Relaxed structures: R-3c Fe2O3(0001) on F-43m InP(111)B

3 cells of Fe2O3(0001) on 4 of InP(111)B, with [01-10] along [10-1]; the film is strained by −3.7% and −3.7% in the plane and +2.5% along its normal. The learned potential PET-MAD placed the film on the substrate, for up to three pairs of terminations. DFT then relaxed up to 6 Å on each side of the interface, with the rest of the substrate held and the rest of the film rigid, and the same atoms of each slab alone.

The strained slab of R-3c Fe2O3(0001) alone (60 Fe and 90 O atoms), relaxed in r2SCAN+rVV10:
150
Lattice="8.3241 0 0 -4.162 7.2089 0 0 0 34.56" pbc="T T F"
Fe 0.67 1.191 6.213
Fe 4.833 3.594 6.213
Fe 0.67 5.997 6.213
O 2.114 0.296 6.702
O 7.497 0.389 6.703
O 4.886 0.485 6.702
O 6.276 2.699 6.702
O 3.335 2.792 6.703
O 0.724 2.888 6.702
O 2.114 5.102 6.702
O -0.827 5.195 6.703
O 4.886 5.291 6.702
Fe 3.445 1.191 7.689
Fe -0.717 3.594 7.689
Fe 3.445 5.997 7.689
Fe 6.22 1.191 8.046
Fe 2.058 3.594 8.046
Fe -2.105 5.997 8.046
O 4.755 1.929 9.063
O 2.152 1.957 9.063
O -0.735 2.092 9.063
O 0.593 4.331 9.063
O -2.01 4.36 9.063
O 3.428 4.495 9.063
O -3.569 6.734 9.063
O 2.152 6.763 9.063
O -0.734 6.897 9.063
Fe 0.67 1.192 9.96
Fe 4.832 3.595 9.96
Fe 0.67 5.998 9.96
Fe 3.445 1.192 10.546
Fe -0.717 3.595 10.547
Fe 3.445 5.998 10.547
O 4.843 0.238 11.43
O 1.921 0.458 11.429
O 7.733 0.477 11.429
O 0.681 2.641 11.43
O 3.571 2.88 11.429
O 6.083 2.861 11.429
O 4.843 5.044 11.43
O -0.591 5.283 11.429
O 1.921 5.264 11.429
Fe 6.219 1.192 12.32
Fe 2.057 3.595 12.32
Fe -2.105 5.998 12.32
Fe 0.67 1.192 12.885
Fe 4.832 3.595 12.885
Fe 0.67 5.998 12.885
O -0.844 1.906 13.777
O 4.969 1.927 13.774
O 2.046 2.145 13.775
O 0.807 4.33 13.774
O 3.318 4.309 13.777
O -2.116 4.548 13.775
O -3.355 6.732 13.774
O -0.844 6.712 13.777
O 2.046 6.951 13.775
Fe 3.445 1.192 14.643
Fe -0.717 3.595 14.643
Fe 3.445 5.998 14.643
Fe 6.22 1.192 15.239
Fe 2.058 3.595 15.239
Fe -2.104 5.998 15.239
O 7.618 0.238 16.108
O 2.184 0.477 16.107
O 4.695 0.458 16.107
O 3.456 2.641 16.108
O 0.533 2.861 16.107
O 6.346 2.88 16.107
O -0.707 5.044 16.108
O 2.184 5.283 16.107
O 4.696 5.264 16.107
Fe 0.67 1.192 16.998
Fe 4.832 3.595 16.998
Fe 0.67 5.998 16.998
Fe 3.445 1.192 17.562
Fe -0.717 3.595 17.562
Fe 3.445 5.998 17.562
O -0.58 1.927 18.452
O 1.931 1.906 18.454
O 4.82 2.145 18.452
O -2.231 4.309 18.454
O 3.582 4.33 18.452
O 0.658 4.548 18.452
O -0.58 6.732 18.452
O 1.931 6.712 18.454
O -3.504 6.951 18.452
Fe 6.22 1.192 19.321
Fe 2.058 3.595 19.321
Fe -2.104 5.998 19.321
Fe 0.671 1.192 19.917
Fe 4.833 3.595 19.917
Fe 0.671 5.998 19.917
O 2.068 0.238 20.785
O 4.959 0.477 20.785
O 7.47 0.458 20.785
O 6.23 2.641 20.785
O 0.797 2.88 20.785
O 3.308 2.861 20.785
O 2.068 5.044 20.785
O -0.854 5.264 20.785
O 4.959 5.283 20.785
Fe 3.444 1.192 21.675
Fe -0.718 3.595 21.675
Fe 3.444 5.998 21.675
Fe 6.219 1.192 22.24
Fe 2.057 3.595 22.24
Fe -2.105 5.998 22.24
O 2.194 1.927 23.13
O 4.706 1.906 23.132
O -0.729 2.145 23.13
O -1.968 4.33 23.13
O 0.544 4.309 23.132
O 3.433 4.548 23.13
O -3.618 6.712 23.132
O 2.194 6.732 23.13
O -0.729 6.951 23.13
Fe 0.67 1.191 24.001
Fe 4.832 3.594 24.001
Fe 0.67 5.997 24.001
Fe 3.446 1.192 24.542
Fe -0.716 3.595 24.542
Fe 3.446 5.998 24.542
O 4.848 0.279 25.428
O 1.955 0.434 25.428
O 7.697 0.46 25.427
O 0.686 2.682 25.428
O 6.117 2.837 25.428
O 3.535 2.863 25.427
O 4.848 5.085 25.428
O 1.955 5.24 25.428
O -0.627 5.266 25.427
Fe 6.22 1.192 26.462
Fe 2.058 3.595 26.462
Fe -2.104 5.998 26.462
Fe 0.67 1.192 26.775
Fe 4.832 3.595 26.775
Fe 0.67 5.998 26.775
O -0.776 1.859 27.75
O 4.977 2.009 27.745
O 1.972 2.111 27.745
O 3.386 4.262 27.75
O 0.815 4.412 27.745
O -2.19 4.514 27.745
O -0.776 6.665 27.75
O -3.347 6.815 27.745
O 1.972 6.917 27.745
Fe 3.445 1.192 27.971
Fe -0.717 3.594 27.971
Fe 3.445 5.997 27.971

The interface (60 Fe, 28 In, 90 O and 28 P atoms), relaxed in r2SCAN+rVV10:
206
Lattice="8.3241 0 0 -4.162 7.2089 0 0 0 60.48" pbc="T T F"
P -2.079 6.01 6.736
In -2.077 3.839 8.304
In -3.952 7.098 8.31
In -0.203 7.091 8.311
P 6.247 1.202 8.893
In 2.088 3.614 9.195
P 2.087 1.191 9.485
P -0.014 4.817 9.484
P 4.189 4.822 9.486
In 6.242 1.203 11.674
In 2.081 1.203 12.01
In 0.002 4.806 12.01
In 4.161 4.806 12.011
P 0 2.403 12.77
P 4.162 2.403 12.77
P -2.081 6.007 12.77
P 2.081 6.007 12.77
In 0 2.403 15.319
In 4.162 2.403 15.319
In -2.081 6.007 15.319
In 2.081 6.007 15.319
P 0 0 16.169
P 4.162 0 16.169
P -2.081 3.604 16.169
P 2.081 3.604 16.169
In 0 0 18.717
In 4.162 0 18.717
In -2.081 3.604 18.717
In 2.081 3.604 18.717
P 2.081 1.202 19.567
P 6.243 1.202 19.567
P 0 4.806 19.567
P 4.162 4.806 19.567
In 2.081 1.202 22.116
In 6.243 1.202 22.116
In 0 4.806 22.116
In 4.162 4.806 22.116
P 0 2.403 22.965
P 4.162 2.403 22.965
P -2.081 6.007 22.965
P 2.081 6.007 22.965
In -0.048 2.4 25.503
In 4.173 2.409 25.515
In 2.127 5.949 25.503
In -2.032 6.061 25.503
P -4.145 7.203 26.288
P 2.047 3.545 26.363
P -2.09 3.672 26.352
P 0.094 7.2 26.355
In -4.117 7.181 28.813
In 4.391 0.218 28.888
In 2.128 3.347 28.915
In 6.043 3.674 28.895
P 2.175 0.95 29.786
P 6.481 1.361 29.772
P 3.965 4.846 29.759
Fe 2.822 0.05 31.948
Fe 6.99 2.275 31.956
Fe 2.981 4.776 31.957
O 0.138 1.494 32.647
O -1.264 3.994 32.555
O 1.457 3.975 32.554
O 0.116 6.342 32.553
O -2.75 6.378 32.645
O 2.923 6.439 32.652
O 2.934 1.645 32.774
O 5.554 1.567 32.78
O 4.314 3.878 32.765
Fe 1.469 2.399 33.589
Fe -2.635 4.772 33.59
Fe 1.471 7.135 33.594
Fe 0.102 4.766 33.782
Fe -4.058 7.171 33.923
Fe 4.265 2.364 34.022
O 0.208 3.155 34.911
O -1.345 5.483 34.909
O 1.447 5.662 34.907
O 4.372 0.716 35.002
O 6.965 0.671 34.972
O 1.45 0.87 34.971
O 2.786 3.096 34.997
O 5.638 3.278 34.999
O 4.38 5.547 34.97
Fe -1.253 2.361 35.831
Fe 2.864 4.795 35.831
Fe -1.303 7.144 35.831
Fe 1.502 2.362 36.452
Fe -2.677 4.756 36.453
Fe 1.485 7.18 36.454
O 2.889 1.409 37.326
O -0.034 1.629 37.325
O 5.779 1.648 37.325
O -1.273 3.812 37.326
O 4.129 4.032 37.325
O 1.617 4.051 37.325
O 2.889 6.215 37.326
O -0.034 6.434 37.325
O -2.545 6.454 37.325
Fe 4.265 2.363 38.216
Fe 0.103 4.766 38.216
Fe -4.059 7.168 38.216
Fe -1.284 2.362 38.781
Fe 2.878 4.765 38.781
Fe -1.284 7.168 38.781
O 1.364 0.674 39.673
O 7.177 0.694 39.67
O 4.253 0.913 39.671
O 3.015 3.097 39.67
O 5.526 3.077 39.673
O 0.091 3.316 39.671
O -1.147 5.5 39.67
O 1.364 5.48 39.673
O 4.253 5.719 39.671
Fe 1.491 2.363 40.539
Fe -2.671 4.766 40.539
Fe 1.491 7.169 40.539
Fe 4.266 2.363 41.135
Fe 0.104 4.766 41.135
Fe -4.058 7.169 41.135
O 5.663 1.409 42.004
O 0.23 1.648 42.003
O 2.741 1.629 42.003
O 1.501 3.812 42.004
O -1.421 4.032 42.003
O 4.392 4.051 42.003
O -2.661 6.215 42.004
O 2.741 6.434 42.003
O 0.23 6.454 42.003
Fe -1.285 2.363 42.894
Fe 2.877 4.766 42.894
Fe -1.285 7.168 42.894
Fe 1.49 2.362 43.459
Fe -2.672 4.765 43.459
Fe 1.49 7.168 43.459
O 1.627 0.694 44.348
O 7.028 0.913 44.349
O 5.789 3.097 44.348
O 2.866 3.316 44.349
O 1.627 5.5 44.348
O -1.296 5.719 44.349
O 4.139 0.674 44.35
O -0.023 3.077 44.35
O 4.139 5.48 44.35
Fe 4.265 2.363 45.217
Fe 0.103 4.766 45.217
Fe -4.059 7.169 45.217
Fe -1.284 2.363 45.813
Fe 2.878 4.766 45.813
Fe -1.284 7.169 45.813
O 0.114 1.409 46.681
O 3.004 1.648 46.681
O 5.516 1.629 46.681
O 4.276 3.812 46.681
O 1.354 4.032 46.681
O -1.158 4.051 46.681
O 0.114 6.215 46.681
O -2.808 6.434 46.681
O 3.004 6.454 46.681
Fe 1.49 2.363 47.572
Fe -2.672 4.766 47.572
Fe 1.49 7.168 47.572
Fe 4.265 2.362 48.136
Fe 0.103 4.765 48.136
Fe -4.059 7.168 48.136
O 4.402 0.694 49.026
O 6.913 0.674 49.028
O 1.479 0.913 49.026
O 0.24 3.097 49.026
O 2.752 3.077 49.028
O 5.641 3.316 49.026
O -1.411 5.48 49.028
O 4.402 5.5 49.026
O 1.479 5.719 49.026
Fe -1.284 2.362 49.897
Fe 2.878 4.765 49.897
Fe -1.284 7.168 49.897
Fe 1.492 2.363 50.438
Fe -2.671 4.766 50.438
Fe 1.492 7.169 50.438
O 2.893 1.45 51.324
O 0.001 1.605 51.324
O 5.743 1.631 51.323
O -1.269 3.853 51.324
O 1.581 4.034 51.323
O 4.163 4.008 51.324
O 2.893 6.255 51.324
O -2.581 6.437 51.323
O 0.001 6.411 51.324
Fe 4.265 2.362 52.358
Fe 0.103 4.766 52.358
Fe -4.059 7.168 52.358
Fe -1.284 2.363 52.671
Fe 2.878 4.766 52.671
Fe -1.284 7.169 52.671
O 1.431 0.626 53.646
O 7.185 0.776 53.641
O 4.18 0.879 53.641
O 5.594 3.029 53.646
O 3.023 3.179 53.641
O 0.018 3.282 53.641
O 1.431 5.432 53.646
O -1.139 5.582 53.641
O 4.18 5.684 53.641
Fe 1.491 2.362 53.867
Fe -2.671 4.765 53.867
Fe 1.491 7.168 53.867
